Relaxed structures from a DFT study of interstitial B at the Σ5 (310)[001] symmetric tilt grain boundary in CsCl-type NiAl

They can include metastable forms and reference structures, such as a clean host or a free molecule. Learned potentials proposed many of the starting structures, and made any amorphous part.

A slab (Al84BNi84, net moment 1.6 μB), relaxed in r2SCAN with the first 24 atoms held:
169
Lattice="8.5913 0 0 0 9.056 0 0 0 38.56" pbc="T T F"
Al 1.433 8.987 15.665
Al 4.297 8.987 15.665
Al 7.16 8.987 15.665
Al 1.433 2.622 16.239
Al 4.297 2.622 16.239
Al 7.16 2.622 16.239
Ni 0.001 7.125 16.329
Ni 2.865 7.125 16.329
Ni 5.728 7.125 16.329
Ni 0.001 0.925 17.533
Ni 2.865 0.925 17.533
Ni 5.728 0.925 17.533
Al 1.433 5.325 17.505
Al 4.297 5.325 17.505
Al 7.16 5.325 17.505
Ni 0.001 7.131 18.692
Ni 2.865 7.131 18.692
Ni 5.728 7.131 18.692
Al 1.433 2.632 18.786
Al 4.297 2.632 18.786
Al 7.16 2.632 18.786
Al 1.433 8.985 19.389
Al 4.297 8.985 19.389
Al 7.16 8.985 19.389
B 2.867 1.47 6.192
Al 1.457 8.945 6.452
Al 4.277 8.945 6.45
Al 7.163 8.871 6.537
Ni 2.867 4.447 6.625
Ni 5.767 4.533 6.639
Ni 8.557 4.533 6.639
Al 1.38 2.643 7.21
Al 4.354 2.643 7.21
Al 7.162 2.665 7.271
Ni 0.042 7.192 7.369
Ni 2.867 7.156 7.415
Ni 5.691 7.193 7.37
Ni 5.759 0.838 8.248
Ni 8.565 0.838 8.248
Ni 2.867 0.839 8.348
Al 1.443 5.367 8.28
Al 4.29 5.368 8.28
Al 7.162 5.415 8.299
Ni 0.004 3.505 9.17
Ni 2.866 3.508 9.18
Ni 5.729 3.505 9.171
Al 7.162 8.047 9.177
Al 1.432 8.061 9.163
Al 4.301 8.061 9.164
Al 1.417 1.723 10.067
Al 4.316 1.723 10.068
Al 7.162 1.718 10.065
Ni 0.015 6.266 10.124
Ni 2.866 6.261 10.134
Ni 5.717 6.266 10.124
Al 1.432 4.436 10.97
Al 4.3 4.436 10.97
Al 7.162 4.438 10.967
Ni 2.866 8.977 10.953
Ni 5.742 8.958 10.99
Ni 8.582 8.958 10.99
Ni 0 2.619 11.866
Ni 2.866 2.628 11.86
Ni 5.731 2.619 11.865
Al 1.433 7.183 11.924
Al 4.298 7.183 11.924
Al 7.161 7.17 11.923
Al 1.435 0.809 12.775
Al 4.296 0.809 12.774
Al 7.161 0.808 12.783
Ni 0.005 5.355 12.787
Ni 2.865 5.359 12.779
Ni 5.726 5.356 12.787
Al 1.434 3.548 13.671
Al 4.297 3.548 13.671
Al 7.161 3.549 13.673
Ni 0.001 8.095 13.77
Ni 2.866 8.1 13.76
Ni 5.73 8.095 13.77
Ni 0.004 1.693 14.537
Ni 2.865 1.692 14.54
Ni 5.726 1.692 14.537
Al 1.434 6.263 14.598
Al 4.296 6.263 14.598
Al 7.161 6.26 14.598
Ni 0.003 4.492 15.512
Ni 2.865 4.491 15.509
Ni 5.728 4.492 15.511
Ni 0.002 4.506 19.5
Ni 2.865 4.507 19.498
Ni 5.729 4.506 19.5
Al 1.433 6.271 20.427
Al 4.297 6.271 20.427
Al 7.161 6.271 20.427
Ni 0 1.699 20.488
Ni 2.865 1.698 20.487
Ni 5.729 1.7 20.489
Al 1.434 3.563 21.346
Al 4.297 3.563 21.346
Al 7.161 3.563 21.346
Ni 0.001 8.091 21.275
Ni 2.865 8.091 21.276
Ni 5.729 8.091 21.275
Ni 0.002 5.371 22.236
Ni 2.866 5.372 22.234
Ni 5.73 5.372 22.236
Al 1.434 0.815 22.254
Al 4.297 0.815 22.254
Al 7.161 0.815 22.255
Ni 0.003 2.645 23.149
Ni 5.73 2.645 23.149
Al 1.434 7.181 23.131
Al 4.298 7.181 23.131
Al 7.162 7.181 23.131
Ni 2.866 2.646 23.151
Al 1.435 4.464 24.049
Al 4.298 4.464 24.049
Al 7.162 4.464 24.049
Ni 0.003 8.975 24.059
Ni 2.866 8.976 24.059
Ni 5.73 8.975 24.059
Al 1.435 1.743 24.946
Al 4.299 1.743 24.946
Al 7.162 1.743 24.946
Ni 0.003 6.266 24.962
Ni 2.867 6.266 24.962
Ni 5.731 6.266 24.962
Ni 0.003 3.557 25.851
Ni 2.867 3.557 25.851
Ni 5.731 3.557 25.851
Al 1.435 8.072 25.862
Al 4.299 8.072 25.862
Al 7.163 8.073 25.861
Ni 0.003 0.86 26.747
Ni 2.867 0.86 26.746
Ni 5.731 0.86 26.747
Al 1.435 5.348 26.796
Al 4.299 5.348 26.796
Al 7.163 5.348 26.796
Al 1.436 2.677 27.667
Al 4.3 2.678 27.667
Al 7.163 2.678 27.666
Ni 0.004 7.143 27.661
Ni 2.868 7.143 27.662
Ni 5.731 7.143 27.661
Al 1.436 8.983 28.52
Al 4.3 8.983 28.52
Al 7.163 8.983 28.52
Ni 0.004 4.467 28.676
Ni 2.868 4.467 28.676
Ni 5.732 4.467 28.677
Ni 0.004 1.724 29.398
Ni 2.868 1.724 29.398
Ni 5.731 1.724 29.398
Al 1.436 6.289 29.569
Al 4.3 6.289 29.569
Al 7.163 6.289 29.569
Ni 0.004 8.129 30.23
Ni 2.868 8.129 30.23
Ni 5.731 8.129 30.23
Al 1.436 3.507 30.442
Al 4.3 3.507 30.442
Al 7.163 3.507 30.442
Al 1.436 0.707 31.291
Al 4.3 0.707 31.291
Al 7.164 0.707 31.292
Ni 0.004 2.457 32.029
Ni 2.868 2.458 32.029
Ni 5.732 2.457 32.029
